Relaxed structures from a DFT study of these cases:
- bulk tetragonal (P4mm) BaTiO3; stress-free
- bulk fcc Ag; stress-free
- a shorted capacitor of tetragonal (P4mm) BaTiO3 (001) between Ag(001) electrodes; 16 cation planes thick, ending in TiO2 below and BaO above, fcc Ag strained to fit the film, abrupt single-domain model

They can include metastable forms, forms that only their symmetry keeps from distorting, and reference structures, such as a clean host or a free molecule. Many lattices were held, and may come from another functional. Learned potentials proposed many of the starting structures, and made any amorphous part.

A periodic stack of film and electrode (10 Ag, 8 Ba, 24 O and 8 Ti atoms), relaxed in r2SCAN+rVV10 with its third lattice vector free:
50
Lattice="3.9652 0 0 0 3.9652 0 0 1.9826 44.4966" pbc="T T T"
O 0 1.983 1.864
O 1.983 3.965 1.864
Ti 1.983 1.983 2.019
O 1.983 1.983 3.849
Ba 0 3.965 3.975
O 0 1.983 5.934
O 1.983 3.965 5.934
Ti 1.983 1.983 6.079
O 1.983 1.983 7.914
Ba 0 3.965 8.039
O 0 1.983 9.995
O 1.983 3.965 9.994
Ti 1.983 1.983 10.136
O 1.983 1.983 11.973
Ba 0 3.965 12.099
O 0 1.983 14.058
O 1.983 3.965 14.058
Ti 1.983 1.983 14.198
O 1.983 1.983 16.037
Ba 0 3.965 16.16
O 0 1.983 18.121
O 1.983 3.965 18.121
Ti 1.983 1.983 18.26
O 1.983 1.983 20.099
Ba 0 3.965 20.22
O 0 1.983 22.182
O 1.983 3.965 22.182
Ti 1.983 1.983 22.316
O 1.983 1.983 24.155
Ba 0 3.965 24.277
O 0 1.983 26.278
O 1.983 3.965 26.277
Ti 1.983 1.983 26.401
O 1.983 1.983 28.206
Ba 0 3.965 28.347
Ag 1.983 1.983 31.538
Ag 0 3.965 31.681
Ag 0 1.983 33.701
Ag 1.983 3.965 33.705
Ag 1.983 1.983 35.799
Ag 0 3.965 35.799
Ag 0 1.983 37.898
Ag 1.983 3.965 37.92
Ag 1.983 1.983 39.984
Ag 0 3.965 39.985
O 1.983 1.983 42.319
O 0 3.965 42.316
Ti 1.983 3.965 42.485
O 1.983 3.965 44.289
Ba 0 1.983 44.377

A periodic stack of film and electrode (10 Ag, 8 Ba, 24 O and 8 Ti atoms), relaxed in r2SCAN+rVV10 with its third lattice vector free:
50
Lattice="3.9652 0 0 0 3.9652 0 0 -1.9826 44.4361" pbc="T T T"
Ba 0 0 0.074
O 1.983 1.983 0.212
Ti 1.983 1.983 2.015
O 1.983 0 2.14
O 0 1.983 2.14
Ba 0 0 4.136
O 1.983 1.983 4.257
Ti 1.983 1.983 6.096
O 1.983 0 6.23
O 0 1.983 6.23
Ba 0 0 8.196
O 1.983 1.983 8.317
Ti 1.983 1.983 10.158
O 1.983 0 10.295
O 0 1.983 10.294
Ba 0 0 12.254
O 1.983 1.983 12.376
Ti 1.983 1.983 14.215
O 1.983 0 14.355
O 0 1.983 14.354
Ba 0 0 16.313
O 1.983 1.983 16.436
Ti 1.983 1.983 18.274
O 1.983 0 18.416
O 0 1.983 18.416
Ba 0 0 20.376
O 1.983 1.983 20.504
Ti 1.983 1.983 22.339
O 1.983 0 22.484
O 0 1.983 22.484
Ba 0 0 24.443
O 1.983 1.983 24.57
Ti 1.983 1.983 26.399
O 1.983 0 26.555
O 0 1.983 26.554
Ba 0 0 28.538
O 1.983 1.983 28.626
Ti 1.983 1.983 30.43
O 1.983 0 30.597
O 0 1.983 30.6
Ag 1.983 0 32.931
Ag 0 1.983 32.931
Ag 0 0 35.013
Ag 1.983 1.983 34.993
Ag 1.983 0 37.108
Ag 0 1.983 37.108
Ag 0 0 39.201
Ag 1.983 1.983 39.197
Ag 0 1.983 41.209
Ag 1.983 0 41.363
